Relaxed structures: ZrNbMn4

In ZrNbMn4, a fraction x of the Zr atoms was replaced by Ti. Every composition used one cell of 12 atoms with 2 of these sites, and the atoms and the lattice relaxed.

ZrNbMn4 (P-3m1), spin-polarized, relaxed in r2SCAN (doubtful):
{"group": "P-3m1", "cell": {"a": 5.182, "c": 8.065}, "sites": [["Mn", "1a", 0, 0, 0], ["Mn", "1b", 0, 0, 0.5], ["Mn", "6i", 0.1696, 0.3393, 0.7436], ["Nb", "2d", "1/3", "2/3", 0.4439], ["Zr", "2d", "1/3", "2/3", 0.0635]]}

ZrNbMn4 (P-3m1), spin-polarized, relaxed in PBEsol:
{"group": "P-3m1", "cell": {"a": 4.8, "c": 7.951}, "sites": [["Mn", "1a", 0, 0, 0], ["Mn", "1b", 0, 0, 0.5], ["Mn", "6i", 0.1705, 0.3411, 0.7438], ["Nb", "2d", "1/3", "2/3", 0.4395], ["Zr", "2d", "1/3", "2/3", 0.0644]]}

ZrNbMn4 (P-3m1), spin-polarized, relaxed in HSE06 (doubtful):
{"group": "P-3m1", "cell": {"a": 5.32, "c": 8.437}, "sites": [["Mn", "1a", 0, 0, 0], ["Mn", "1b", 0, 0, 0.5], ["Mn", "6i", 0.1692, 0.3384, 0.7335], ["Nb", "2d", "1/3", "2/3", 0.4432], ["Zr", "2d", "1/3", "2/3", 0.0614]]}

ZrNbMn4 (P-3m1), spin-polarized, relaxed in HISS (doubtful):
{"group": "P-3m1", "cell": {"a": 5.453, "c": 8.537}, "sites": [["Mn", "1a", 0, 0, 0], ["Mn", "1b", 0, 0, 0.5], ["Mn", "6i", 0.1715, 0.3431, 0.7317], ["Nb", "2d", "1/3", "2/3", 0.4414], ["Zr", "2d", "1/3", "2/3", 0.0559]]}

ZrTiNb2Mn8 (P3m1), relaxed in PBEsol:
{"group": "P3m1", "cell": {"a": 4.76, "c": 7.852}, "sites": [["Mn", "1a", 0, 0, 0.0009], ["Mn", "1a", 0, 0, 0.5], ["Mn", "3d", 0.1717, 0.3433, 0.7475], ["Mn", "3d", 0.3404, 0.1702, 0.252], ["Nb", "1b", "1/3", "2/3", 0.4342], ["Nb", "1c", "2/3", "1/3", 0.5605], ["Ti", "1b", "1/3", "2/3", 0.0649], ["Zr", "1c", "2/3", "1/3", 0.9407]]}

ZrTiNb2Mn8 (P3m1), relaxed in HISS (doubtful: the cells may be in different spin or electronic states, so their differences needn't come from the stated change):
{"group": "P3m1", "cell": {"a": 4.672, "c": 8.117}, "sites": [["Mn", "1a", 0, 0, 0.4964], ["Mn", "1a", 0, 0, 0.9995], ["Mn", "3d", 0.1659, 0.3317, 0.7442], ["Mn", "3d", 0.331, 0.1655, 0.2534], ["Nb", "1b", "1/3", "2/3", 0.4358], ["Nb", "1c", "2/3", "1/3", 0.5628], ["Ti", "1b", "1/3", "2/3", 0.0705], ["Zr", "1c", "2/3", "1/3", 0.9421]]}

TiNbMn4 (P-3m1), relaxed in HISS (doubtful: the cells may be in different spin or electronic states, so their differences needn't come from the stated change):
{"group": "P-3m1", "cell": {"a": 4.637, "c": 7.944}, "sites": [["Mn", "1a", 0, 0, 0], ["Mn", "1b", 0, 0, 0.5], ["Mn", "6i", 0.1671, 0.3341, 0.7516], ["Nb", "2d", "1/3", "2/3", 0.4343], ["Ti", "2d", "1/3", "2/3", 0.0581]]}
